AgZnInSeS2 (P1)

This crystal was derived from AgCdInS3 (Cm; itself a constructed crystal) by replacing Cd by Zn, then replacing 33.3% of the S by Se in an ordered pattern.

How was it computed?
The geometry is from r2SCAN (our DFT code, 500 eV cutoff). Single-point runs followed with the hybrid HSE06 (VASP). Values from PBEsol (our DFT code) follow a separate relaxation.

Computing times, on virtual CPUs of a shared AMD EPYC server
Method | k-points | One run
r2SCAN (our DFT code) | 4×4×4 | 2.4 min on 1 CPU
PBEsol (our DFT code) | 4×4×4 | 1.7 min on 1 CPU
mTASK (VASP) | 4×4×4 | not given
HSE06 (VASP) | 3×3×2 | not given
r2SCANh (our DFT code) | 3×3×3 | 2.9 min on 2 CPUs
One run is the wall time to compute the 12-atom cell from scratch, at fixed geometry with those k-points, plus any analysis of its bands, orbitals and charges, which differs between methods. Semilocal runs correct the energies, forces and stresses of r2SCANh (our DFT code) for a coarse k-mesh, and a single run's time leaves them out.

The formation energy's elemental references include the S8 molecule.

Where are the atoms?
data_AgZnInSeS2
_symmetry_space_group_name_H-M 'P1'
_symmetry_Int_Tables_number 1
_cell_length_a 7.052
_cell_length_b 7.073
_cell_length_c 7.08
_cell_angle_alpha 100.6
_cell_angle_beta 100.19
_cell_angle_gamma 119.78
loop_
_atom_site_label
_atom_site_fract_x
_atom_site_fract_y
_atom_site_fract_z
S1 0.8083 0.45 0.3748
Se1 0.2948 0.9407 0.88
S2 0.6034 0.6138 0.8859
Se2 0.119 0.1337 0.3768
S3 0.9651 0.3144 0.8567
S4 0.475 0.8122 0.3615
Ag1 0.9706 0.0016 0.9744
Ag2 0.5297 0.5317 0.5058
Zn1 0.3393 0.6519 0.0051
Zn2 0.8354 0.1679 0.4983
In1 0.6774 0.3435 0.9961
In2 0.178 0.8387 0.4867

What does the calculation predict?
Property | r2SCAN | HSE06 | PBEsol
Band gap (eV) | 0.67 | 1.29 | 0.16
Formation energy (eV/atom) | −0.676 | n/a | −0.515
Volume per atom (Å³) | 23.83 | n/a | 23.21
Bulk modulus (GPa) | n/a | n/a | 63

In r2SCAN the gap is nearly direct in this ordered cell; the valence edge is mainly Se p, S p and Ag d.

What is known of its stability?
At 0 K, r2SCAN finds no imaginary vibration at the zone centre. Its r2SCAN energy of mixing from AgZnInS3 and AgZnInSe3 in the Cm structure is +4 meV/atom.